Relaxed surfaces of La2SiF2 (P-3m1)

Miller indices refer to the conventional cell with roughly a = 4.3 Å, c = 7.0 Å. A slab's termination, or an adsorbate's site, needn't be the most stable one. Unless it was free, the lattice is the bulk crystal's, which may come from another functional.

A (0001) slab (4 F, 4 La and 2 Si atoms), relaxed in r2SCAN+rVV10:
10
Lattice="4.2507 0 0 -2.1253 3.6812 0 0 0 28.274" pbc="T T F"
F 0 2.454 7.913
La 2.125 1.227 8.85
Si 0 0 10.617
La 0 2.454 12.361
F 2.125 1.227 13.403
F 0 2.454 14.871
La 2.125 1.227 15.913
Si 0 0 17.657
La 0 2.454 19.424
F 2.125 1.227 20.361

A (01-11) slab (10 F, 10 La and 5 Si atoms), relaxed in r2SCAN+rVV10:
25
Lattice="4.2507 0 0 -2.1253 7.9583 0 0 0 30.4662" pbc="T T F"
F 2.125 4.453 8.032
La 0 5.863 8.547
Si 0 0 8.686
La 2.125 2.14 9.03
F 0 3.616 9.651
F 0 6.03 11.015
La 2.125 7.556 11.655
Si 2.125 1.709 11.978
La 0 3.822 12.262
F 2.125 5.323 12.835
F 2.125 7.76 14.349
La 2.125 1.277 14.956
Si 0 3.405 15.233
La 2.125 5.534 15.51
F 0 7.01 16.117
F 2.125 1.488 17.632
La 0 2.989 18.204
Si 2.125 5.102 18.488
La 0 7.214 18.811
F 0 0.781 19.451
F 0 3.195 20.816
La 2.125 4.671 21.436
Si 0 6.811 21.78
La 0 0.948 21.919
F 2.125 2.358 22.434

A (01-13) slab (12 F, 12 La and 6 Si atoms), relaxed in r2SCAN+rVV10:
30
Lattice="4.2507 0 0 -2.1253 13.1051 0 0 0 27.6078" pbc="T T F"
F 0 3.64 7.998
La 2.125 2.111 8.202
Si 0 0.064 8.852
La 0 11.268 9.738
F 2.125 6.552 9.853
F 2.125 9.809 9.973
La 0 5.134 10.055
Si 2.125 3.121 10.911
La 0 1.15 11.663
F 0 9.78 11.761
F 0 12.573 11.807
La 2.125 8.195 11.9
Si 0 6.242 12.841
La 2.125 4.282 13.656
F 2.125 12.852 13.729
F 0 2.659 13.879
La 0 11.229 13.952
Si 2.125 9.269 14.767
La 0 7.316 15.708
F 2.125 2.937 15.801
F 2.125 5.731 15.846
La 0 1.256 15.945
Si 0 12.39 16.697
F 0 5.701 17.635
La 2.125 10.376 17.553
F 0 8.959 17.755
La 2.125 4.242 17.87
Si 0 2.342 18.756
La 2.125 0.294 19.406
F 2.125 11.87 19.61

A (01-12) slab (12 F, 12 La and 6 Si atoms), relaxed in r2SCAN+rVV10:
30
Lattice="4.2507 0 0 0 10.1975 0 0 0 29.2074" pbc="T T F"
La 2.125 2.158 7.966
F 0 3.628 8.02
Si 0 0.022 8.248
F 0 6.729 8.713
La 2.125 8.209 8.772
La 0 4.81 10.289
F 2.125 6.379 10.485
Si 2.125 2.69 10.816
F 2.125 9.123 11.056
La 0 0.586 11.192
La 2.125 7.406 12.934
F 0 9.019 12.992
Si 0 5.309 13.315
F 0 1.616 13.646
La 2.125 3.224 13.758
La 0 10.064 15.449
F 2.125 1.475 15.561
Si 2.125 7.979 15.892
F 2.125 4.27 16.216
La 0 5.883 16.273
La 2.125 2.505 18.015
F 0 4.165 18.151
Si 0 0.401 18.392
F 0 6.909 18.722
La 2.125 8.479 18.919
La 0 5.079 20.435
F 2.125 6.56 20.495
Si 2.125 3.069 20.959
La 0 0.933 21.241
F 2.125 9.661 21.187

A (0001) slab (6 F, 6 La and 3 Si atoms), relaxed in r2SCAN+rVV10 with the first 7 atoms held:
15
Lattice="4.2507 0 0 -2.1253 3.6812 0 0 0 35.3298" pbc="T T F"
F 2.125 1.227 13.398
F 0 2.454 14.876
La 2.125 1.227 15.913
Si 0 0 17.665
La 0 2.454 19.417
F 2.125 1.227 20.454
F 0 2.454 21.932
F 0 2.454 7.913
La 2.125 1.227 8.85
Si 0 0 10.617
La 0 2.454 12.361
La 2.125 1.227 22.969
Si 0 0 24.713
La 0 2.454 26.479
F 2.125 1.227 27.417
